Relaxed structures from a DFT study of one Zn atom on free-standing monolayer 1T-ZrS2 with one S vacancy in the upper face

They can include metastable forms and reference structures, such as a clean host or a free molecule. Learned potentials proposed many of the starting structures, and made any amorphous part.

A slab (S31ZnZr16), relaxed in r2SCAN+rVV10:
48
Lattice="14.7135 0 0 -7.3568 12.7423 0 0 0 17" pbc="T T F"
S -0.003 2.108 6.92
S 3.842 2.221 6.912
S 10.865 2.222 6.915
S 7.354 8.304 6.916
S -5.536 11.69 6.923
S 5.529 11.689 6.92
S -1.887 5.315 7.039
S 1.878 5.31 7.025
S -3.702 8.462 7.03
S -0.009 8.497 7.019
S 3.697 8.457 7.03
S -1.824 11.715 7.025
S 1.809 11.719 7.039
S 7.353 2.152 7.114
S 5.532 5.301 7.127
S 9.167 5.297 7.11
Zr 2.041 1.176 8.113
Zr 12.668 1.183 8.119
Zr 7.36 10.386 8.118
Zr 0 4.272 8.394
Zr -3.662 10.61 8.399
Zr 3.657 10.606 8.393
Zr -1.83 7.441 8.469
Zr 1.822 7.443 8.472
Zr -0.002 10.605 8.47
Zr 5.565 1.054 8.551
Zr 9.137 1.055 8.554
Zr 7.351 4.25 8.645
Zr 3.69 4.297 8.557
Zr 11.009 4.302 8.553
Zr 5.48 7.396 8.56
Zr 9.226 7.392 8.552
S 3.538 0.032 9.82
S 11.175 0.029 9.816
S 12.92 3.05 9.82
S 1.793 3.05 9.81
S 5.611 9.665 9.811
S 9.099 9.664 9.824
S 0 6.326 9.906
S -1.876 9.579 9.898
S 1.879 9.58 9.91
S 5.487 3.169 10.021
S 9.229 3.167 10.005
S -3.649 6.383 10.001
S 3.664 6.381 10.005
S 7.357 6.407 10.018
S 0.006 12.717 10.001
Zn 0.009 0.002 10.088

A slab (S31ZnZr16), relaxed in r2SCAN+rVV10:
48
Lattice="14.7135 0 0 -7.3568 12.7423 0 0 0 17" pbc="T T F"
Zn -0.001 0.001 6.596
S -0.001 2.1 7.333
S 3.841 2.22 7.293
S 10.867 2.22 7.292
S 7.356 8.304 7.292
S -5.541 11.694 7.333
S 5.538 11.694 7.333
S -1.856 5.31 7.419
S 1.852 5.31 7.419
S -3.688 8.483 7.419
S -0.002 8.496 7.407
S 3.684 8.483 7.418
S -1.835 11.695 7.419
S 1.83 11.695 7.418
S 7.354 2.163 7.466
S 5.548 5.291 7.465
S 9.161 5.291 7.465
Zr 2.166 1.253 8.643
Zr 12.543 1.253 8.642
Zr 7.356 10.239 8.641
Zr -1.848 7.43 8.832
Zr 1.843 7.431 8.832
Zr -0.002 10.627 8.831
Zr 5.61 1.067 8.935
Zr 9.099 1.067 8.934
Zr 3.727 4.329 8.934
Zr 10.982 4.329 8.934
Zr -0.002 4.38 8.89
Zr 9.237 7.349 8.934
Zr 5.472 7.35 8.933
Zr -3.566 10.553 8.89
Zr 3.562 10.554 8.889
Zr 7.354 4.249 8.999
S 3.579 0.012 10.238
S 11.13 0.012 10.237
S 1.799 3.098 10.239
S 12.911 3.096 10.237
S 5.574 9.637 10.236
S 9.136 9.635 10.238
S -0.002 6.38 10.337
S -1.835 9.554 10.336
S 1.831 9.555 10.336
S 5.495 3.175 10.397
S 9.214 3.175 10.396
S -3.645 6.392 10.404
S 3.642 6.393 10.404
S 7.354 6.395 10.396
S -0.002 12.703 10.404

A slab (S31ZnZr16), relaxed in r2SCAN+rVV10:
48
Lattice="14.7135 0 0 -7.3568 12.7423 0 0 0 17" pbc="T T F"
Zn 0.007 0.007 5.597
S 3.826 2.21 8.266
S 10.868 2.21 8.267
S 7.347 8.307 8.267
S -0.009 2.047 8.435
S -1.863 5.308 8.436
S 1.844 5.309 8.435
S -3.691 8.476 8.436
S -0.009 8.49 8.409
S 3.672 8.475 8.435
S -5.589 11.712 8.435
S -1.838 11.685 8.435
S 1.818 11.685 8.435
S 5.571 11.712 8.436
S 7.348 2.147 8.466
S 5.532 5.291 8.467
S 9.163 5.291 8.468
Zr 2.106 1.216 9.572
Zr 12.589 1.217 9.572
Zr 7.348 10.295 9.571
Zr 5.585 1.05 9.918
Zr 9.111 1.051 9.92
Zr -0.009 4.244 9.853
Zr 3.702 4.311 9.92
Zr 10.993 4.311 9.921
Zr -1.844 7.431 9.857
Zr 1.824 7.43 9.857
Zr 5.464 7.365 9.92
Zr 9.229 7.365 9.921
Zr -3.686 10.613 9.853
Zr -0.009 10.607 9.857
Zr 3.667 10.613 9.851
Zr 7.347 4.242 9.971
S 3.588 0.039 11.229
S 11.108 0.038 11.228
S 1.827 3.088 11.229
S 12.868 3.087 11.229
S 5.587 9.602 11.228
S 9.107 9.602 11.229
S -0.009 6.343 11.304
S -1.869 9.564 11.304
S 1.851 9.564 11.304
S 5.497 3.174 11.364
S 9.197 3.174 11.365
S -3.673 6.375 11.403
S 3.654 6.375 11.403
S 7.347 6.379 11.365
S -0.01 12.721 11.402

A slab (S31ZnZr16), relaxed in r2SCAN+rVV10:
48
Lattice="14.7135 0 0 -7.3568 12.7423 0 0 0 17" pbc="T T F"
Zn -7.346 12.731 6.303
S 3.817 2.199 7.61
S 10.897 2.201 7.603
S 7.359 8.338 7.618
S -0.002 2.015 7.735
S -1.858 5.299 7.7
S 1.859 5.302 7.712
S -3.702 8.48 7.72
S 0.004 8.49 7.675
S 3.697 8.479 7.713
S -5.624 11.737 7.747
S -1.839 11.704 7.719
S 1.838 11.701 7.702
S 5.617 11.736 7.743
S 7.356 2.153 7.775
S 5.545 5.292 7.76
S 9.169 5.294 7.775
Zr 2.131 1.249 8.98
Zr 12.577 1.237 8.969
Zr 7.345 10.271 8.993
Zr 0 4.309 9.147
Zr -1.837 7.43 9.113
Zr 1.838 7.435 9.12
Zr -3.619 10.583 9.149
Zr 0.005 10.618 9.108
Zr 3.627 10.586 9.146
Zr 5.597 1.068 9.236
Zr 9.112 1.062 9.234
Zr 3.72 4.329 9.228
Zr 10.995 4.323 9.232
Zr 5.47 7.356 9.233
Zr 9.231 7.358 9.24
Zr 7.356 4.249 9.285
S 3.609 0.012 10.549
S 11.097 0.015 10.55
S 1.804 3.127 10.568
S 12.895 3.125 10.554
S -0.007 6.37 10.587
S -1.849 9.564 10.598
S 1.838 9.566 10.588
S 5.547 9.614 10.573
S 9.157 9.611 10.558
S 5.499 3.182 10.682
S 9.207 3.181 10.691
S -3.649 6.394 10.697
S 3.633 6.396 10.697
S 7.352 6.387 10.687
S -0.006 12.71 10.694
